Relaxed structures from a DFT study of Pt on Si's site in GeSi3 (P-4m2)

They can include metastable forms and reference structures, such as a clean host or a free molecule. Learned potentials proposed many of the starting structures, and made any amorphous part.

A periodic cell (Ge12PtSi35, charge +1, atomic moments summing to 0.5 μB), relaxed in r2SCAN:
48
Lattice="-3.8855 -7.7711 -5.4926 3.8855 -7.7711 5.4926 -7.7711 3.8855 5.4926" pbc="T T T"
Si -5.878 -5.834 -2.833
Si -5.815 -7.767 -1.451
Si -1.942 -11.669 -1.387
Si -1.947 -7.784 -1.432
Si -5.81 -3.906 -1.446
Si -1.951 -3.905 -1.437
Ge 0.006 -11.636 0.014
Ge -3.885 -7.768 -0.029
Ge -11.636 -3.9 0.009
Ge -7.741 -3.909 -0.015
Ge -3.881 -3.904 -0.028
Si -3.895 -9.709 1.381
Si -7.749 -5.848 1.391
Si -3.882 -5.839 1.386
Si 0.008 -5.839 1.413
Si -7.698 -1.955 1.384
Si -3.861 -1.958 1.374
Si 0.016 -1.966 1.43
Pt 0.002 -13.605 1.454
Si -0.014 -9.703 1.456
Si -5.829 -9.715 2.741
Si -1.972 -9.71 2.748
Si -9.683 -5.837 2.736
Si -5.816 -5.837 2.743
Si -1.943 -5.83 2.734
Si -9.661 -1.963 2.659
Si -5.777 -1.959 2.74
Si -1.939 -1.951 2.731
Si 1.943 -9.718 2.761
Si -5.809 -11.65 4.092
Si -5.811 -7.787 4.102
Si -1.949 -7.765 4.081
Si 1.942 -7.758 4.114
Si -5.811 -3.901 4.081
Si -1.949 -3.889 4.074
Si -5.809 -0.01 4.07
Ge -7.762 -0.022 5.448
Ge -3.872 -7.776 5.504
Ge -0.014 -7.779 5.488
Ge -7.768 -3.89 5.458
Ge -3.88 -3.891 5.494
Ge -0.016 -3.88 5.481
Ge -3.867 -0.007 5.475
Si -3.908 -5.83 6.896
Si -0.068 -5.824 6.873
Si -3.878 -1.949 6.887
Si -1.983 -5.836 8.243
Si -5.813 -1.944 8.234

A periodic cell (Ge24PtSi71), relaxed in r2SCAN:
96
Lattice="7.7711 0 -10.9852 3.8855 11.6566 -5.4926 7.7711 3.8855 10.9852" pbc="T T T"
Si 9.722 9.724 -13.743
Si 9.714 7.779 -12.402
Si 9.732 11.671 -12.404
Ge 11.733 11.682 -11.08
Ge 11.656 7.761 -10.998
Ge 7.815 0.066 -10.924
Si 11.642 5.812 -9.592
Si 7.756 5.865 -9.608
Si 7.772 9.734 -9.601
Si 11.679 9.731 -9.631
Si 15.534 13.6 -9.622
Si 7.823 2.043 -9.504
Si 9.692 5.934 -8.266
Si 13.601 9.706 -8.259
Si 9.729 9.76 -8.281
Si 5.829 1.971 -8.229
Pt 9.721 1.971 -8.14
Si 9.585 3.999 -6.994
Si 5.807 3.909 -6.889
Si 5.825 7.783 -6.91
Si 9.719 7.838 -6.918
Si 13.592 7.76 -6.917
Si 5.83 11.662 -6.894
Si 9.727 11.668 -6.924
Si 13.608 11.652 -6.921
Ge 11.588 3.857 -5.582
Ge 7.743 3.923 -5.486
Ge 7.774 7.755 -5.517
Ge 11.653 7.762 -5.512
Ge 7.789 11.622 -5.51
Ge 11.665 11.646 -5.519
Ge 15.544 11.656 -5.506
Si 3.882 1.948 -4.104
Si 7.784 1.942 -4.135
Si 3.873 5.839 -4.098
Si 7.749 5.838 -4.072
Si 11.636 5.799 -4.13
Si 3.898 9.725 -4.097
Si 7.788 9.677 -4.114
Si 11.663 9.704 -4.11
Si 15.542 9.71 -4.104
Si 11.656 13.586 -4.119
Si 15.547 13.598 -4.101
Si 5.835 1.941 -2.773
Si 9.716 1.939 -2.772
Si 9.71 5.821 -2.761
Si 13.59 5.818 -2.769
Si 5.852 9.617 -2.772
Si 9.725 9.7 -2.763
Si 13.601 9.719 -2.763
Si 17.479 9.716 -2.75
Si 9.718 13.566 -2.754
Si 13.594 13.601 -2.767
Si 5.801 5.792 -2.734
Si 5.943 11.578 -1.537
Si 5.801 3.847 -1.388
Si 1.942 3.885 -1.403
Si 9.719 3.878 -1.421
Si 13.627 3.904 -1.386
Si 5.826 7.715 -1.404
Si 9.715 7.762 -1.417
Si 13.586 7.769 -1.428
Si 9.738 11.634 -1.407
Si 13.598 11.664 -1.424
Ge 7.769 3.875 -0.02
Ge 11.665 3.886 -0.008
Ge 7.773 7.754 -0.013
Ge 11.655 7.771 -0.013
Ge 15.533 7.796 -0.01
Ge 7.796 11.626 -0.011
Ge 11.671 11.653 -0.002
Ge 15.536 11.683 -0.026
Ge 3.842 3.811 0.06
Si 7.773 5.814 1.388
Si 11.662 5.832 1.388
Si 7.78 9.689 1.399
Si 11.658 9.709 1.395
Si 11.656 13.602 1.391
Si 3.835 1.818 1.468
Si 5.822 5.816 2.726
Si 9.716 5.827 2.735
Si 9.718 9.713 2.739
Si 13.596 9.726 2.736
Si 9.713 13.618 2.733
Si 13.6 13.614 2.735
Si 5.806 3.868 4.06
Si 9.708 3.885 4.073
Si 9.703 7.77 4.078
Si 9.712 11.665 4.071
Ge 7.754 3.882 5.473
Ge 11.66 3.899 5.47
Ge 7.76 7.766 5.478
Ge 11.633 7.782 5.488
Ge 11.655 11.671 5.478
Si 7.767 5.822 6.881
Si 9.711 5.83 8.232

A periodic cell (Ge24PtSi71, charge +2), relaxed in r2SCAN:
96
Lattice="7.7711 0 -10.9852 3.8855 11.6566 -5.4926 7.7711 3.8855 10.9852" pbc="T T T"
Si 9.709 7.769 -12.396
Si 9.706 11.647 -12.394
Si 13.604 11.644 -12.395
Ge 7.78 3.898 -10.994
Ge 11.649 7.774 -10.997
Ge 11.644 11.674 -10.995
Si 7.763 1.949 -9.577
Si 7.757 5.835 -9.59
Si 11.665 5.833 -9.584
Si 7.764 9.709 -9.591
Si 11.664 9.711 -9.587
Si 15.544 13.601 -9.572
Si 9.708 5.837 -8.272
Si 9.702 9.715 -8.254
Si 5.82 1.943 -8.217
Pt 9.712 1.94 -8.244
Si 13.596 9.719 -8.242
Si 13.601 13.598 -8.235
Si 5.821 3.894 -6.9
Si 9.713 3.891 -6.911
Si 5.822 7.772 -6.901
Si 9.718 7.771 -6.891
Si 13.605 7.77 -6.905
Si 5.828 11.659 -6.908
Si 9.725 11.661 -6.899
Si 13.598 11.656 -6.897
Ge 7.756 3.872 -5.499
Ge 11.67 3.866 -5.505
Ge 7.765 7.765 -5.507
Ge 11.664 7.769 -5.504
Ge 3.903 11.645 -5.489
Ge 7.756 11.638 -5.494
Ge 11.657 11.644 -5.491
Ge 15.539 11.654 -5.497
Si 3.878 1.943 -4.104
Si 7.776 1.943 -4.084
Si 3.88 5.83 -4.099
Si 7.776 5.834 -4.091
Si 11.645 5.832 -4.099
Si 3.874 9.704 -4.093
Si 7.78 9.701 -4.091
Si 11.663 9.701 -4.087
Si 15.544 9.712 -4.097
Si 11.657 13.596 -4.111
Si 15.53 13.589 -4.094
Si 5.815 1.942 -2.755
Si 5.813 5.82 -2.754
Si 9.713 5.819 -2.75
Si 13.605 5.817 -2.763
Si 5.826 9.704 -2.774
Si 9.72 9.707 -2.752
Si 17.474 13.596 -2.753
Si 13.612 9.71 -2.747
Si 9.722 13.598 -2.732
Si 13.589 13.6 -2.745
Si 1.941 3.883 -1.417
Si 5.835 3.875 -1.399
Si 9.717 3.882 -1.404
Si 13.59 3.895 -1.402
Si 5.832 7.764 -1.397
Si 9.718 7.767 -1.413
Si 13.582 7.755 -1.414
Si 9.719 11.648 -1.412
Si 13.593 11.655 -1.412
Ge 3.866 3.897 0.001
Ge 7.773 3.891 0
Ge 11.658 3.877 0.006
Ge 7.778 7.771 -0.011
Ge 11.656 7.773 -0.001
Ge 7.788 11.67 -0.003
Ge 11.659 11.653 -0.003
Ge 15.538 11.659 -0.015
Si 3.894 1.938 1.405
Si 7.783 5.832 1.398
Si 11.657 5.827 1.385
Si 7.76 9.702 1.398
Si 11.654 9.715 1.398
Si 11.657 13.594 1.397
Si 5.838 5.833 2.737
Si 9.724 5.831 2.749
Si 9.713 9.72 2.735
Si 13.594 9.717 2.742
Si 13.598 13.595 2.741
Si 9.728 13.6 2.751
Si 5.837 3.892 4.079
Si 9.708 3.886 4.085
Si 9.705 7.775 4.08
Si 9.707 11.655 4.083
Ge 7.773 3.881 5.494
Ge 11.649 3.883 5.489
Ge 7.769 7.773 5.488
Ge 11.646 7.774 5.486
Ge 11.651 11.654 5.48
Si 7.774 5.827 6.882
Si 9.712 5.829 8.23
Si 9.712 9.717 8.232

A periodic cell (Ge24PtSi71, charge -1, atomic moments summing to 0.5 μB), relaxed in r2SCAN:
96
Lattice="7.7711 0 -10.9852 3.8855 11.6566 -5.4926 7.7711 3.8855 10.9852" pbc="T T T"
Si 9.709 5.808 -13.689
Si 9.736 9.714 -13.726
Si 13.627 11.692 -12.53
Si 9.713 7.772 -12.377
Si 9.705 11.661 -12.387
Ge 11.703 11.666 -11.057
Ge 7.768 7.775 -10.971
Ge 11.667 7.762 -10.99
Ge 7.761 0.05 -10.921
Ge 7.74 3.853 -10.942
Si 7.757 5.827 -9.58
Si 11.64 5.817 -9.586
Si 7.762 9.722 -9.566
Si 11.665 9.726 -9.612
Si 15.543 13.595 -9.624
Si 7.653 1.967 -9.438
Pt 9.712 1.942 -8.367
Si 9.725 9.735 -8.251
Si 13.606 9.713 -8.262
Si 5.821 5.824 -8.226
Si 9.702 5.856 -8.248
Si 5.826 9.738 -8.2
Si 9.693 3.851 -7.029
Si 5.807 3.881 -6.881
Si 5.822 7.773 -6.888
Si 9.717 7.793 -6.908
Si 13.602 7.77 -6.909
Si 9.717 11.666 -6.899
Si 13.614 11.654 -6.917
Si 5.829 11.681 -6.835
Ge 11.614 3.869 -5.562
Ge 3.883 0.004 -5.481
Ge 7.802 3.878 -5.544
Ge 3.878 7.771 -5.482
Ge 7.778 7.767 -5.501
Ge 11.66 7.77 -5.506
Ge 7.799 11.684 -5.451
Ge 11.674 11.654 -5.513
Ge 15.548 11.651 -5.493
Si 3.879 1.945 -4.077
Si 7.781 1.936 -4.131
Si 3.871 5.827 -4.068
Si 7.772 5.812 -4.111
Si 11.655 5.809 -4.123
Si 3.9 9.719 -4.088
Si 7.786 9.705 -4.1
Si 11.666 9.714 -4.102
Si 15.549 9.709 -4.076
Si 11.75 13.595 -4.111
Si 15.582 13.598 -4.094
Si 5.844 1.937 -2.765
Si 9.719 1.94 -2.776
Si 9.718 5.82 -2.769
Si 13.589 5.823 -2.755
Si 5.846 9.686 -2.76
Si 9.727 9.715 -2.754
Si 1.94 1.944 -2.722
Si 5.833 5.804 -2.75
Si 13.599 9.712 -2.744
Si 9.857 13.591 -2.749
Si 13.655 13.6 -2.749
Si 5.819 3.862 -1.401
Si 9.718 3.878 -1.424
Si 13.61 3.89 -1.396
Si 5.833 7.748 -1.416
Si 9.711 7.767 -1.423
Si 13.593 7.765 -1.405
Si 9.745 11.656 -1.401
Si 13.61 11.659 -1.403
Si 1.937 3.861 -1.342
Ge 7.752 11.658 -0.063
Ge 7.777 3.882 -0.017
Ge 11.653 3.884 -0.009
Ge 7.77 7.764 -0.011
Ge 11.642 7.768 -0.008
Ge 11.674 11.653 0.014
Ge 3.893 3.828 0.06
Si 7.736 5.821 1.394
Si 11.566 5.826 1.392
Si 7.773 9.722 1.374
Si 11.659 9.706 1.408
Si 11.663 13.6 1.419
Si 3.998 1.908 1.549
Si 5.806 5.821 2.742
Si 9.656 5.829 2.748
Si 9.707 9.713 2.737
Si 9.702 13.605 2.739
Si 13.458 5.832 2.754
Si 5.836 3.875 4.083
Si 9.714 3.885 4.091
Si 9.701 7.774 4.091
Si 9.715 11.656 4.081
Ge 7.77 3.883 5.499
Ge 7.764 7.77 5.499
Ge 11.639 7.778 5.508
Si 7.774 5.824 6.905

A periodic cell (Ge24PtSi71, charge +1, atomic moments summing to 0.5 μB), relaxed in r2SCAN:
96
Lattice="7.7711 0 -10.9852 3.8855 11.6566 -5.4926 7.7711 3.8855 10.9852" pbc="T T T"
Si 13.646 11.6 -12.457
Si 9.714 7.774 -12.395
Si 9.717 11.658 -12.397
Ge 7.776 3.904 -10.991
Ge 11.656 7.768 -10.995
Ge 11.683 11.677 -11.031
Si 7.76 5.85 -9.596
Si 11.656 5.826 -9.586
Si 7.768 9.722 -9.592
Si 11.673 9.721 -9.606
Si 15.54 13.603 -9.597
Si 7.803 1.986 -9.549
Si 9.703 5.897 -8.266
Si 9.717 9.74 -8.266
Si 5.836 1.954 -8.223
Pt 9.716 1.954 -8.18
Si 13.602 9.712 -8.25
Si 5.818 3.901 -6.897
Si 9.663 3.959 -6.949
Si 5.823 7.777 -6.904
Si 9.719 7.812 -6.9
Si 13.602 7.767 -6.908
Si 5.829 11.661 -6.903
Si 9.723 11.665 -6.908
Si 13.605 11.654 -6.907
Ge 7.754 3.896 -5.495
Ge 11.635 3.868 -5.537
Ge 7.769 7.764 -5.51
Ge 11.661 7.77 -5.506
Ge 7.769 11.634 -5.499
Ge 11.661 11.651 -5.505
Ge 15.542 11.655 -5.499
Si 3.883 1.945 -4.101
Si 7.782 1.944 -4.107
Si 3.879 5.83 -4.097
Si 7.771 5.837 -4.084
Si 11.645 5.82 -4.113
Si 3.884 9.71 -4.095
Si 7.785 9.693 -4.099
Si 11.664 9.708 -4.1
Si 15.543 9.711 -4.098
Si 11.651 13.595 -4.111
Si 15.537 13.596 -4.097
Si 5.828 1.942 -2.761
Si 9.717 1.941 -2.754
Si 9.717 5.823 -2.751
Si 13.598 5.821 -2.761
Si 5.838 9.653 -2.773
Si 9.725 9.705 -2.756
Si 13.605 9.717 -2.754
Si 17.482 9.719 -2.751
Si 13.59 13.601 -2.754
Si 17.482 13.602 -2.754
Si 5.814 5.805 -2.749
Si 9.711 13.587 -2.739
Si 1.943 3.886 -1.411
Si 5.82 3.864 -1.396
Si 9.719 3.882 -1.41
Si 13.61 3.898 -1.395
Si 5.829 7.735 -1.403
Si 9.717 7.767 -1.411
Si 13.589 7.765 -1.417
Si 9.729 11.643 -1.409
Si 13.597 11.66 -1.415
Ge 0.03 0.02 0.031
Ge 3.856 3.862 0.027
Ge 7.77 3.884 -0.009
Ge 11.663 3.884 -0.002
Ge 7.773 7.764 -0.012
Ge 11.659 7.771 -0.006
Ge 7.79 11.655 -0.012
Ge 11.666 11.654 -0.001
Ge 15.539 11.671 -0.017
Si 3.858 1.89 1.43
Si 7.781 5.824 1.393
Si 11.667 5.829 1.389
Si 7.769 9.701 1.393
Si 11.655 9.712 1.396
Si 11.655 13.6 1.395
Si 5.834 5.829 2.732
Si 9.724 5.831 2.742
Si 9.713 9.719 2.736
Si 13.595 9.722 2.738
Si 9.72 13.608 2.743
Si 13.598 13.604 2.739
Si 5.824 3.885 4.072
Si 9.711 3.887 4.079
Si 9.707 7.775 4.079
Si 9.71 11.66 4.08
Ge 7.767 3.884 5.485
Ge 11.655 3.89 5.483
Ge 7.768 7.771 5.485
Ge 11.644 7.776 5.487
Ge 11.653 11.659 5.482
Si 7.77 5.826 6.884
Si 9.712 5.831 8.231

A periodic cell (Ge12PtSi35, charge +1, net moment 1 μB), relaxed in HSE06:
48
Lattice="-3.8855 -7.7711 -5.4926 3.8855 -7.7711 5.4926 -7.7711 3.8855 5.4926" pbc="T T T"
Ge -3.879 -7.757 -5.473
Si -5.902 -5.813 -2.722
Si -1.948 -11.657 -1.38
Si -5.833 -7.765 -1.412
Si -1.943 -7.769 -1.445
Si -5.851 -3.856 -1.389
Si -1.961 -3.888 -1.439
Ge 0.005 -11.637 0.015
Ge -7.759 -7.776 0.004
Ge -3.883 -7.751 -0.026
Ge -7.787 -3.873 0.035
Ge -3.888 -3.887 -0.018
Si -3.891 -9.704 1.395
Si -0.024 -9.7 1.406
Si -7.744 -5.835 1.404
Si -3.882 -5.823 1.398
Si -0.014 -5.828 1.399
Si -3.846 -1.931 1.392
Si -0.001 -1.94 1.386
Si -0.057 -13.578 1.488
Si -7.712 -1.936 1.481
Si -1.96 -9.695 2.749
Si 1.928 -9.689 2.724
Si -9.702 -5.838 2.698
Si -1.948 -5.822 2.749
Pt -9.712 -1.936 2.707
Si -1.923 -1.94 2.742
Si -5.826 -9.698 2.753
Si -5.814 -5.827 2.759
Si -5.755 -1.946 2.767
Si -5.829 -11.631 4.109
Si -5.824 -7.771 4.112
Si -1.955 -7.765 4.1
Si 1.93 -7.746 4.125
Si -5.808 -3.889 4.1
Si -1.944 -3.88 4.083
Si -5.813 0.006 4.095
Ge -3.893 -7.764 5.531
Ge -0.017 -7.758 5.503
Ge -7.781 -3.873 5.457
Ge -3.873 -3.881 5.503
Ge -0.013 -3.873 5.493
Ge -7.781 -0.011 5.452
Si -3.887 -5.815 6.914
Si -0.043 -5.811 6.897
Si -3.883 -1.941 6.905
Si -5.835 -1.934 8.223
Si -1.958 -5.816 8.266

A periodic cell (Ge12PtSi35, charge -1, net moment 1 μB), relaxed in HSE06:
48
Lattice="-3.8855 -7.7711 -5.4926 3.8855 -7.7711 5.4926 -7.7711 3.8855 5.4926" pbc="T T T"
Si -5.95 -5.824 -2.757
Si -1.953 -4.057 -1.45
Si -1.959 -11.607 -1.42
Si -5.826 -7.752 -1.401
Si -1.932 -7.612 -1.418
Si -5.843 -3.884 -1.404
Ge -0.018 -15.499 0.024
Ge -0.043 -11.671 0.005
Ge -3.896 -11.644 0.003
Ge -7.765 -7.753 0.019
Ge -3.863 -7.765 -0.006
Ge -0.019 -7.771 -0.002
Ge -3.868 -3.896 -0.022
Ge -0.025 -3.881 -0.031
Ge -7.753 -3.831 0.044
Si -3.9 -9.708 1.411
Si -0.017 -9.731 1.39
Si -7.747 -5.799 1.415
Si -3.897 -5.825 1.405
Si 0.007 -5.818 1.39
Si -3.8 -1.941 1.392
Si 0.03 -1.916 1.379
Si -0.119 -13.565 1.486
Si -7.664 -1.911 1.51
Pt -9.726 -1.956 2.567
Si 1.912 -9.8 2.747
Si -1.948 -9.706 2.748
Si -1.937 -5.809 2.735
Si 1.931 -5.818 2.75
Si -9.7 -5.737 2.737
Si -5.701 -1.936 2.745
Si -1.888 -1.929 2.748
Si -5.831 -9.705 2.775
Si -5.818 -5.829 2.786
Si -5.828 -11.637 4.136
Si -5.829 -7.776 4.141
Si -1.939 -7.751 4.074
Si 1.946 -7.799 4.088
Si -5.825 -3.87 4.103
Si -1.948 -3.875 4.091
Si -5.82 0.003 4.098
Ge -3.852 -7.792 5.519
Ge 0 -7.769 5.49
Ge -3.89 -3.883 5.515
Si -3.917 -5.84 6.905
Si -0.092 -5.823 6.894
Si -3.887 -1.932 6.91
Si -1.998 -5.812 8.272

A periodic cell (Ge12PtSi35, charge -3, net moment 1 μB), relaxed in HSE06:
48
Lattice="-3.8855 -7.7711 -5.4926 3.8855 -7.7711 5.4926 -7.7711 3.8855 5.4926" pbc="T T T"
Si -5.834 -5.853 -2.834
Si -1.945 -9.616 -2.696
Si -1.972 -11.618 -1.449
Si -5.818 -7.747 -1.408
Si -1.929 -7.619 -1.403
Si -1.953 -4.049 -1.396
Si -5.805 -3.939 -1.444
Ge -0.064 -11.707 -0.017
Ge -3.855 -7.795 0.003
Ge -0.034 -7.808 0.022
Ge -7.725 -3.856 -0.017
Ge -3.869 -3.857 0.007
Ge -0.048 -3.829 0.02
Si 0.02 -13.619 1.402
Si -0.009 -9.772 1.393
Si -3.918 -9.73 1.42
Si -7.791 -5.8 1.403
Si -3.902 -5.826 1.387
Si 0.013 -5.815 1.364
Si -7.79 -1.958 1.434
Si -3.872 -1.926 1.435
Si 0.032 -1.888 1.414
Si -1.949 -9.737 2.744
Si -1.931 -5.812 2.715
Si 1.925 -5.829 2.74
Pt -9.725 -1.946 2.663
Si -5.825 -1.925 2.717
Si 1.886 -9.825 2.795
Si -5.852 -9.731 2.774
Si -5.837 -5.836 2.755
Si -1.917 -1.922 2.751
Si 1.918 -7.82 4.04
Si -5.842 -11.679 4.118
Si -5.847 -7.776 4.116
Si -1.947 -7.757 4.05
Si -5.865 -3.872 4.08
Si -1.96 -3.882 4.084
Si -5.875 -0.001 4.094
Ge -3.861 -7.818 5.49
Ge -0.011 -7.779 5.483
Ge 3.829 -7.749 5.468
Ge -3.919 -3.908 5.499
Ge -0.016 -3.893 5.494
Ge -3.901 0.019 5.485
Si -3.958 -5.871 6.9
Si -0.062 -5.843 6.901
Si -3.896 -1.942 6.885
Si -2.007 -5.832 8.239

A periodic cell (Ge12PtSi35, net moment 2 μB), relaxed in HSE06:
48
Lattice="-3.8855 -7.7711 -5.4926 3.8855 -7.7711 5.4926 -7.7711 3.8855 5.4926" pbc="T T T"
Si -5.838 -5.83 -2.755
Si -1.95 -11.627 -1.407
Si -5.827 -7.762 -1.402
Si -1.936 -7.697 -1.363
Si -1.955 -3.967 -1.366
Si -5.825 -3.885 -1.409
Ge -3.889 -7.764 0.01
Ge 0.007 -7.77 0.012
Ge -7.768 -3.887 -0.011
Ge -3.895 -3.89 0.014
Si -0.008 -13.587 1.405
Si -3.89 -9.72 1.403
Si -0.004 -9.731 1.401
Si -7.766 -5.819 1.397
Si -3.89 -5.828 1.417
Si 0.006 -5.827 1.414
Si -7.76 -1.942 1.401
Si -3.875 -1.933 1.408
Si -0.004 -1.926 1.402
Si -5.833 -9.715 2.745
Si -1.945 -9.714 2.743
Si -9.711 -5.764 2.729
Pt -9.713 -1.945 2.703
Si -5.819 -1.94 2.744
Si -5.832 -5.824 2.755
Si -1.939 -5.82 2.752
Si -1.937 -1.936 2.754
Si -5.828 -11.658 4.086
Si -5.829 -7.774 4.086
Si -1.939 -7.772 4.081
Si 1.943 -7.798 4.096
Si -5.83 -3.881 4.091
Si -1.946 -3.882 4.093
Si -5.831 0.002 4.085
Ge -7.777 -7.76 5.475
Ge -3.882 -7.772 5.481
Ge -0.001 -7.775 5.492
Ge -3.892 -3.889 5.498
Ge -0.003 -3.881 5.492
Ge -7.769 -0.001 5.493
Ge -3.89 0.006 5.492
Si -3.887 -5.841 6.89
Si -0.008 -5.829 6.886
Si -3.888 -1.942 6.889
Si -5.831 -5.896 8.228
Si -1.946 -5.831 8.235
Si -5.826 -1.941 8.239
Ge -3.881 -3.89 10.977

A periodic cell (Ge12PtSi35, charge -2, net moment 2 μB), relaxed in HSE06:
48
Lattice="-3.8855 -7.7711 -5.4926 3.8855 -7.7711 5.4926 -7.7711 3.8855 5.4926" pbc="T T T"
Si -5.914 -5.835 -2.78
Si -1.932 -9.68 -2.73
Si -1.927 -7.677 -1.479
Si -1.942 -3.987 -1.476
Si -1.949 -11.644 -1.419
Si -5.821 -7.758 -1.408
Si -5.825 -3.904 -1.417
Ge -0.035 -15.504 0.015
Ge -0.036 -11.706 0.021
Ge -7.764 -7.761 0.01
Ge -3.844 -7.777 -0.029
Ge -0.035 -7.788 -0.021
Ge -3.849 -3.876 -0.03
Ge -0.039 -3.857 -0.023
Ge -7.733 -3.837 0.039
Si -3.898 -9.709 1.403
Si -0.018 -9.74 1.384
Si -7.759 -5.812 1.411
Si -3.886 -5.826 1.378
Si 0.009 -5.82 1.36
Si -3.818 -1.942 1.401
Si 0.04 -1.916 1.389
Si -0.061 -13.611 1.486
Si -7.692 -1.942 1.513
Pt -9.713 -1.945 2.619
Si -1.949 -9.718 2.748
Si -1.929 -5.818 2.72
Si 1.934 -5.825 2.734
Si -5.724 -1.934 2.747
Si -1.892 -1.932 2.744
Si -5.824 -9.715 2.78
Si 1.891 -9.749 2.768
Si -5.813 -5.84 2.765
Si -5.827 -11.649 4.144
Si -5.826 -7.777 4.14
Si -1.949 -7.756 4.071
Si 1.93 -7.781 4.07
Si -5.828 -3.882 4.093
Si -1.946 -3.884 4.083
Si -5.834 0.003 4.101
Ge -3.855 -7.812 5.536
Ge -0.008 -7.771 5.489
Ge -3.89 -3.896 5.51
Ge -0.008 -3.885 5.496
Si -3.936 -5.845 6.913
Si -0.086 -5.832 6.9
Si -3.874 -1.941 6.903
Si -2.002 -5.814 8.269

A periodic cell (Ge12PtSi35, charge -1, net moment 3 μB), relaxed in HSE06:
48
Lattice="-3.8855 -7.7711 -5.4926 3.8855 -7.7711 5.4926 -7.7711 3.8855 5.4926" pbc="T T T"
Si -5.814 -5.822 -2.759
Si -1.941 -9.702 -2.734
Pt -1.941 -5.817 -2.722
Si -1.943 -11.65 -1.401
Si -5.822 -7.755 -1.4
Si -1.944 -7.756 -1.413
Si -5.824 -3.884 -1.402
Si -1.942 -3.884 -1.408
Ge -0.008 -15.531 0.008
Ge -3.888 -11.652 0.006
Ge -0.005 -11.662 0.009
Ge -7.774 -7.756 -0.001
Ge -3.874 -7.775 0.004
Ge -0.019 -7.779 -0.001
Ge -7.767 -3.863 0.011
Ge -3.875 -3.869 0.002
Ge -0.016 -3.858 0.003
Si 0.044 -13.6 1.427
Si -3.896 -9.714 1.411
Si 0.002 -9.722 1.408
Si -7.773 -5.814 1.403
Si -3.884 -5.82 1.394
Si 0 -5.819 1.386
Si -7.807 -1.929 1.427
Si -3.889 -1.928 1.414
Si 0.008 -1.921 1.413
Si -1.945 -9.711 2.75
Si -5.826 -5.817 2.75
Si -1.937 -5.815 2.743
Si 1.934 -5.821 2.743
Si -5.842 -1.926 2.743
Si -5.838 -9.712 2.758
Si 1.935 -9.71 2.759
Si -1.939 -1.925 2.752
Si -5.833 -11.655 4.103
Si -5.833 -7.761 4.094
Si -1.944 -7.76 4.084
Si 1.939 -7.765 4.092
Si -5.839 -3.871 4.09
Si -1.945 -3.874 4.089
Si -5.842 0.01 4.095
Ge -3.884 -7.771 5.498
Ge -0.004 -7.763 5.498
Ge -3.893 -3.88 5.496
Si -3.894 -5.825 6.896
Si -0.006 -5.824 6.898
Si -3.89 -1.933 6.891
Si -1.949 -5.821 8.245

A periodic cell (Ge12PtSi35, charge +1, net moment 1 μB), relaxed in DD-RSH-CAM:
48
Lattice="-3.8855 -7.7711 -5.4926 3.8855 -7.7711 5.4926 -7.7711 3.8855 5.4926" pbc="T T T"
Ge -3.874 -7.752 -5.468
Si -5.914 -5.814 -2.717
Si -1.942 -7.76 -1.452
Si -1.943 -11.653 -1.384
Si -5.838 -7.769 -1.417
Si -5.854 -3.855 -1.395
Si -1.965 -3.895 -1.444
Ge -3.894 -11.641 0.002
Ge 0.009 -11.644 0.021
Ge -7.764 -7.773 0.008
Ge -3.884 -7.746 -0.032
Ge -7.788 -3.865 0.041
Ge -3.892 -3.896 -0.02
Si -3.89 -9.698 1.396
Si -0.029 -9.702 1.406
Si -7.743 -5.83 1.407
Si -3.881 -5.826 1.405
Si -0.016 -5.827 1.404
Si -3.84 -1.937 1.391
Si 0 -1.94 1.385
Si -0.069 -13.58 1.501
Si -7.699 -1.936 1.496
Si -5.826 -9.7 2.749
Si -9.702 -5.829 2.695
Pt -9.712 -1.933 2.696
Si -1.919 -1.942 2.741
Si -1.963 -9.69 2.751
Si -5.814 -5.831 2.761
Si -1.948 -5.819 2.754
Si -5.744 -1.945 2.774
Si -5.827 -11.629 4.105
Si -5.823 -7.776 4.106
Si -1.954 -7.763 4.1
Si 1.938 -7.752 4.118
Si -5.809 -3.892 4.094
Si -1.944 -3.878 4.083
Si -5.813 0.012 4.088
Ge -7.782 -0.016 5.449
Ge -3.895 -7.772 5.533
Ge -0.01 -7.76 5.503
Ge -7.78 -3.869 5.458
Ge -3.875 -3.881 5.506
Si -3.887 -5.819 6.911
Si -0.05 -5.812 6.898
Si -3.885 -1.94 6.908
Si -5.844 -5.813 8.209
Si -5.836 -1.934 8.225
Si -1.964 -5.811 8.265

A periodic cell (Ge12PtSi35, charge -1, net moment 1 μB), relaxed in DD-RSH-CAM:
48
Lattice="-3.8855 -7.7711 -5.4926 3.8855 -7.7711 5.4926 -7.7711 3.8855 5.4926" pbc="T T T"
Si -5.95 -5.825 -2.76
Si -1.953 -4.052 -1.454
Si -1.957 -11.607 -1.426
Si -5.825 -7.752 -1.408
Si -1.933 -7.615 -1.426
Si -5.844 -3.885 -1.411
Ge -0.019 -15.496 0.024
Ge -0.043 -11.676 0.007
Ge -3.895 -11.645 0.003
Ge -7.764 -7.753 0.018
Ge -3.862 -7.764 -0.009
Ge -0.02 -7.771 -0.004
Ge -3.869 -3.895 -0.023
Ge -0.024 -3.88 -0.031
Ge -7.752 -3.828 0.045
Si -3.9 -9.708 1.414
Si -0.02 -9.732 1.391
Si -7.745 -5.799 1.419
Si -3.897 -5.825 1.41
Si 0.007 -5.818 1.394
Si -3.797 -1.941 1.397
Si 0.033 -1.915 1.382
Si -0.115 -13.569 1.496
Si -7.666 -1.912 1.52
Pt -9.725 -1.954 2.575
Si 1.907 -9.799 2.746
Si -1.95 -9.706 2.748
Si -1.936 -5.808 2.735
Si 1.931 -5.818 2.749
Si -9.698 -5.738 2.735
Si -5.7 -1.935 2.744
Si -1.885 -1.929 2.747
Si -5.831 -9.705 2.775
Si -5.818 -5.831 2.788
Si -5.828 -11.637 4.132
Si -5.828 -7.778 4.138
Si -1.941 -7.751 4.07
Si 1.945 -7.799 4.083
Si -5.825 -3.87 4.098
Si -1.948 -3.875 4.086
Si -5.819 0.004 4.092
Ge -3.852 -7.795 5.522
Ge -0.001 -7.769 5.49
Ge -3.89 -3.884 5.516
Si -3.921 -5.84 6.911
Si -0.095 -5.823 6.901
Si -3.887 -1.932 6.914
Si -2.002 -5.811 8.273
